Relaxed surfaces of N5Ti5O3HfBa (I4/mmm)

Miller indices refer to the conventional cell with roughly a = 4.2 Å, c = 38.8 Å. A slab's termination, or an adsorbate's site, needn't be the most stable one. Unless it was free, the lattice is the bulk crystal's, which may come from another functional.

A (001) slab with Ba2Hf2O6 beyond the crystal's formula (4 Ba, 4 Hf, 10 N, 12 O and 10 Ti atoms), relaxed in r2SCAN:
40
Lattice="4.2098 0 0 0 4.2098 0 0 0 41.9879" pbc="T T F"
Hf 0 0 8.045
O 2.105 0 7.97
O 0 2.105 7.97
Ba 2.105 2.105 9.751
O 0 0 9.989
O 2.105 2.105 12.46
Ba 0 0 12.672
Hf 2.105 2.105 14.502
O 2.105 0 14.57
O 0 2.105 14.57
N 2.105 2.105 16.69
N 0 0 16.812
Ti 2.105 0 16.784
Ti 0 2.105 16.784
Ti 2.105 2.105 18.799
Ti 0 0 18.921
N 2.105 0 18.87
N 0 2.105 18.87
N 0 0 20.994
Ti 2.105 0 20.994
Ti 0 2.105 20.994
N 2.105 2.105 20.994
Ti 0 0 23.067
N 2.105 0 23.118
N 0 2.105 23.118
Ti 2.105 2.105 23.189
N 0 0 25.176
Ti 2.105 0 25.204
Ti 0 2.105 25.204
N 2.105 2.105 25.298
O 2.105 0 27.418
O 0 2.105 27.418
Hf 2.105 2.105 27.486
Ba 0 0 29.316
O 2.105 2.105 29.528
O 0 0 31.999
Ba 2.105 2.105 32.237
Hf 0 0 33.943
O 2.105 0 34.018
O 0 2.105 34.018

A (001) slab (2 Ba, 2 Hf, 10 N, 6 O and 10 Ti atoms), relaxed in r2SCAN:
30
Lattice="4.2098 0 0 0 4.2098 0 0 0 32.865" pbc="T T F"
O 0 0 7.921
Ba 2.105 2.105 8.13
Hf 0 0 9.928
O 2.105 0 9.999
O 0 2.105 9.999
N 0 0 12.131
Ti 2.105 0 12.231
Ti 0 2.105 12.231
N 2.105 2.105 12.247
Ti 0 0 14.243
N 2.105 0 14.31
N 0 2.105 14.31
Ti 2.105 2.105 14.357
N 0 0 16.432
Ti 2.105 0 16.432
Ti 0 2.105 16.432
N 2.105 2.105 16.432
Ti 2.105 2.105 18.508
Ti 0 0 18.622
N 2.105 0 18.555
N 0 2.105 18.555
Ti 2.105 0 20.634
Ti 0 2.105 20.634
N 2.105 2.105 20.618
N 0 0 20.734
Hf 0 0 22.937
O 2.105 0 22.866
O 0 2.105 22.866
Ba 2.105 2.105 24.735
O 0 0 24.944

A (001) slab with Hf2N10Ti10O6 beyond the crystal's formula (6 Ba, 8 Hf, 40 N, 24 O and 40 Ti atoms), relaxed in r2SCAN:
118
Lattice="4.2098 0 0 0 8.4196 0 0 0 52.3727" pbc="T T F"
Ba 2.105 6.312 7.763
O 0 4.653 7.905
O 0 7.971 7.905
Hf 0 0.045 9.717
Hf 0 4.161 9.717
O 0 2.103 10.131
O 2.105 4.268 10.13
O 2.105 8.358 10.13
O 0 6.313 10.201
Ti 0 2.103 12.139
N 0 4.209 12.117
Ti 2.105 4.218 12.121
Ti 0 6.313 12.101
N 0 8.417 12.117
Ti 2.105 8.408 12.121
N 2.105 2.103 12.258
N 2.105 6.313 12.277
Ti 0 0.004 14.281
N 0 2.103 14.276
Ti 2.105 2.103 14.322
Ti 0 4.203 14.281
N 2.105 4.209 14.281
N 0 6.313 14.291
Ti 2.105 6.313 14.332
N 2.105 8.418 14.281
Ti 0 2.103 16.401
N 2.105 2.103 16.422
N 0 4.209 16.44
Ti 2.105 4.213 16.41
Ti 0 6.313 16.42
N 2.105 6.313 16.425
N 0 8.417 16.44
Ti 2.105 8.414 16.41
N 2.105 0 18.55
N 0 2.104 18.548
Ti 2.105 2.104 18.515
N 2.105 4.208 18.55
Ti 2.105 6.313 18.515
Ti 0 0.002 18.625
Ti 0 4.205 18.625
N 0 6.313 18.554
Ti 0 2.104 20.65
N 2.105 2.104 20.616
Ti 2.105 4.208 20.649
Ti 0 6.313 20.647
N 2.105 6.313 20.618
Ti 2.105 8.419 20.649
N 0 4.209 20.73
N 0 8.418 20.73
O 2.105 -0.001 22.853
O 0 2.104 22.852
Hf 0 4.209 22.92
O 2.105 4.209 22.853
O 0 6.314 22.853
Hf 0 8.418 22.92
Ba 2.105 2.105 24.754
Ba 2.105 6.314 24.754
O 0 4.209 24.968
O 0 8.419 24.968
O 2.105 2.106 27.405
O 2.105 6.316 27.405
Ba 0 0 27.619
Ba 0 4.21 27.619
O 2.105 0.001 29.52
O 0 2.106 29.519
Hf 2.105 2.106 29.453
O 2.105 4.211 29.52
O 0 6.315 29.519
Hf 2.105 6.316 29.453
N 2.105 2.106 31.642
N 2.105 6.316 31.642
Ti 2.105 0.001 31.725
Ti 0 2.106 31.723
Ti 2.105 4.211 31.723
Ti 0 6.316 31.724
N 0 0.001 31.755
N 0 4.211 31.757
Ti 2.105 2.109 33.748
Ti 2.105 6.313 33.748
N 2.105 0.001 33.818
N 0 2.107 33.823
N 2.105 4.211 33.825
N 0 6.315 33.823
Ti 0 0.001 33.858
Ti 0 4.211 33.858
N 0 0.001 35.947
N 2.105 2.105 35.932
N 2.105 6.317 35.932
Ti 2.105 0.001 35.953
Ti 0 2.102 35.963
N 0 4.211 35.951
Ti 2.105 4.211 35.972
Ti 0 6.32 35.962
Ti 0 0.001 38.041
N 2.105 0.001 38.082
N 0 2.106 38.092
Ti 2.105 2.112 38.092
Ti 0 4.211 38.051
N 2.105 4.211 38.097
N 0 6.317 38.092
Ti 2.105 6.31 38.092
N 0 0.002 40.096
N 0 4.211 40.115
Ti 2.105 4.212 40.233
Ti 2.105 0.002 40.272
Ti 0 2.097 40.251
N 2.105 2.106 40.256
Ti 0 6.326 40.252
N 2.105 6.317 40.256
O 2.105 0.002 42.172
O 0 2.046 42.242
O 2.105 4.211 42.242
O 0 6.376 42.243
Hf 2.105 2.153 42.655
Hf 2.105 6.27 42.656
O 2.105 1.662 44.468
O 2.105 6.763 44.468
Ba 0 0.003 44.609

A (001) slab with Ba2 beyond the crystal's formula (4 Ba, 2 Hf, 10 N, 6 O and 10 Ti atoms), relaxed in r2SCAN:
32
Lattice="4.2098 0 0 0 4.2098 0 0 0 38.1792" pbc="T T F"
Ba 0 0 8.007
O 0 0 10.533
Ba 2.105 2.105 10.863
Hf 0 0 12.636
O 2.105 0 12.655
O 0 2.105 12.655
N 0 0 14.794
Ti 2.105 0 14.892
Ti 0 2.105 14.892
N 2.105 2.105 14.905
Ti 0 0 16.896
N 2.105 0 16.969
N 0 2.105 16.969
Ti 2.105 2.105 17.019
N 0 0 19.09
Ti 2.105 0 19.09
Ti 0 2.105 19.09
N 2.105 2.105 19.09
N 2.105 0 21.21
N 0 2.105 21.21
Ti 2.105 2.105 21.16
Ti 0 0 21.283
Ti 2.105 0 23.288
Ti 0 2.105 23.288
N 2.105 2.105 23.275
N 0 0 23.385
Hf 0 0 25.543
O 2.105 0 25.524
O 0 2.105 25.524
Ba 2.105 2.105 27.316
O 0 0 27.646
Ba 0 0 30.172
